Relaxed surfaces of AgTiO2F (Ima2)

Miller indices refer to the conventional cell with roughly a = 5.6 Å, b = 5.6 Å, c = 7.5 Å. A slab's termination, or an adsorbate's site, needn't be the most stable one. Unless it was free, the lattice is the bulk crystal's, which may come from another functional.

A (011) slab (6 Ag, 6 F, 12 O and 6 Ti atoms), relaxed in r2SCAN with the first 13 atoms held:
30
Lattice="5.4401 0 0 2.5634 4.7983 0 0 0 28.0855" pbc="T T F"
F 0.262 0.157 11.812
F 4.264 2.556 11.812
Ag 2.88 0.096 11.99
O 1.533 2.55 12.283
Ti 5.623 1.741 13.24
O 4.008 0.772 13.917
Ag 2.783 3.299 14.105
O 1.289 0.773 14.378
O 5.291 3.172 14.378
Ti 2.829 0.065 15.142
F 3.094 1.855 16.274
F 7.096 4.254 16.274
Ag 5.711 1.793 16.452
Ag 2.428 2.833 7.424
O 3.272 0.816 7.476
F 5.477 3.049 7.58
Ag 5.405 0.877 8.22
Ti 5.279 4.608 8.825
O 3.555 3.997 9.245
O 2.545 1.429 9.982
O 6.457 3.798 9.981
Ti 2.547 3.063 10.658
O 4.32 4.258 16.835
Ti 3.004 3.427 17.706
O 1.462 2.241 18.367
Ag 3.013 0.213 18.57
O 7.851 4.765 18.896
O 4.113 2.592 18.968
Ti 5.604 1.68 19.442
F 6.066 1.831 21.151

A (100) slab (8 Ag, 8 F, 16 O and 8 Ti atoms), relaxed in r2SCAN:
40
Lattice="5.5503 0 0 0 7.5016 0 0 0 25.8892" pbc="T T F"
O 5.373 5.513 7.57
F 5.245 1.742 7.848
Ag 3.815 4.076 7.944
Ag 3.867 7.142 8.012
O 1.763 3.553 8.355
O 1.666 7.457 8.352
Ti 1.162 5.529 8.676
Ti 1.34 1.78 8.847
F 2.977 5.697 10.045
O 2.702 1.656 10.118
O 0.268 5.409 10.237
F 0.122 2.046 10.288
Ti 3.902 1.845 11.49
O 3.951 3.699 11.523
Ti 4.395 5.608 11.488
O 4.502 7.465 11.508
Ag 1.348 7.475 11.635
Ag 1.534 3.808 11.668
F 2.786 5.811 12.838
O 2.738 1.616 12.891
O 5.513 5.367 12.998
F 0.011 2.06 13.051
Ag 4.309 0.057 14.221
Ag 4.123 3.724 14.255
Ti 1.62 1.858 14.402
O 1.727 3.714 14.382
Ti 1.127 5.595 14.399
O 1.176 7.45 14.366
F 2.897 5.797 15.601
O 3.043 1.658 15.652
F 0.202 1.947 15.844
O 5.477 5.407 15.772
Ti 4.115 5.531 17.042
Ti 3.938 1.778 17.213
O 4.442 3.706 17.537
O 4.539 7.304 17.535
Ag 1.04 0.325 17.945
Ag 1.092 3.392 17.877
F 2.47 5.492 18.041
O 2.598 1.762 18.319

A (011) slab (6 Ag, 6 F, 12 O and 6 Ti atoms), relaxed in r2SCAN with the first 10 atoms held:
30
Lattice="5.4401 0 0 2.5634 4.7983 0 0 0 27.7928" pbc="T T F"
O 4.142 0.852 11.812
Ti 2.792 0.043 12.769
O 3.74 3.873 13.446
Ag 5.392 1.602 13.634
O 2.46 1.475 13.907
O 6.461 3.874 13.907
Ti 2.561 3.166 14.671
F 0.262 0.157 15.802
F 4.264 2.556 15.802
Ag 2.88 0.096 15.981
O 2.856 3.167 6.856
Ag 4.919 2.649 7.087
Ti 2.376 3.099 8.513
O 6.231 2.24 8.81
O 7.593 4.732 9.358
O 3.62 2.3 9.625
Ti 5.136 1.488 10.201
F 1.418 0.894 11.395
F 5.493 3.261 11.45
Ag 2.608 3.277 11.503
O 1.548 2.534 16.391
Ti 5.589 1.798 17.195
O 3.982 0.667 17.88
Ag 2.665 3.336 18.25
O 5.078 3.18 18.314
O 1.119 0.783 18.554
Ti 2.79 0.144 19.05
F 2.996 1.725 20.198
Ag 5.386 1.74 20.369
F 6.059 4.053 20.573

A (001) slab (6 Ag, 6 F, 12 O and 6 Ti atoms), relaxed in r2SCAN with the first 10 atoms held:
30
Lattice="5.5503 0 0 0 5.5946 0 0 0 24.4387" pbc="T T F"
Ag 1.46 1.399 11.101
Ag 4.09 4.196 11.101
O 3.791 1.399 11.189
O 1.759 4.196 11.189
F 0 0 12.774
F 0 2.797 12.774
Ti 3.958 1.399 13.023
Ti 1.592 4.196 13.023
O 2.775 0 13.338
O 2.775 2.797 13.338
Ag 2.776 5.516 6.723
Ag 4.716 3.453 6.903
O 4.254 1.306 7.347
O 1.218 4.213 7.336
Ti 4.372 1.304 9.134
F 2.918 2.921 9.107
Ti 1.205 4.111 9.119
F 2.632 0.097 9.224
O 0.144 2.599 9.43
O 5.414 5.395 9.484
Ag 1.405 1.398 14.82
Ag 4.145 4.196 14.819
O 4.656 1.398 15.02
O 0.894 4.195 15.021
Ti 4.568 1.398 16.785
Ti 0.981 4.195 16.786
F 2.77 1.397 17.107
F 2.778 4.194 17.11
O 5.549 -0.001 17.369
O 5.549 2.797 17.369

A (121) slab (10 Ag, 10 F, 20 O and 10 Ti atoms), relaxed in r2SCAN with the first 19 atoms held:
50
Lattice="5.4401 0 0 2.2954 9.0722 0 0 0 26.2698" pbc="T T F"
Ti 5.169 2.443 10.977
F 1.433 1.356 11.663
Ag 5.124 5.769 11.665
O 2.192 5.524 11.84
O 4.142 1.118 12.07
Ti 5.087 9.015 12.505
O 3.472 7.839 12.618
F 5.434 3.445 12.843
Ag 2.612 3.303 12.968
O 6.193 7.613 13.02
Ti 2.293 6.621 13.337
Ag 5.392 0.875 14.025
F 3.996 5.534 14.023
O 2.46 0.63 14.2
O 6.705 5.296 14.43
Ti 5.355 4.121 14.865
O 3.74 2.945 14.978
F 2.558 7.623 15.202
Ag 5.175 7.481 15.328
O 5.465 1.365 6.582
Ag 1.51 2.62 7.198
O 5.971 8.236 7.692
Ti 5.064 0.36 7.941
F 2.654 4.095 8.149
Ag 5.048 4.142 8.338
O 3.366 8.392 8.465
Ti 4.832 7.477 8.903
O 4.005 5.921 9.418
F 6.673 6.294 9.43
O 4.929 1.428 9.453
Ti 2.454 4.781 10.144
O 0.983 3.659 10.214
F 5.221 8.405 10.489
O 3.728 3.567 10.735
Ag 2.353 8.284 10.696
O 0.998 2.724 15.343
Ti 2.552 1.764 15.725
F 4.314 0.614 16.235
Ag 2.492 5.115 16.471
O 5.024 4.7 16.655
O 1.647 0.377 16.796
O 6.326 7.159 17.358
Ti 2.468 8.477 17.36
F 2.751 2.728 17.454
Ag 5.323 2.538 17.838
Ti 5.077 6.043 17.934
O 3.525 6.942 17.941
Ag 2.943 0.364 18.665
O 5.186 0.369 18.747
F 5.495 5.238 19.486
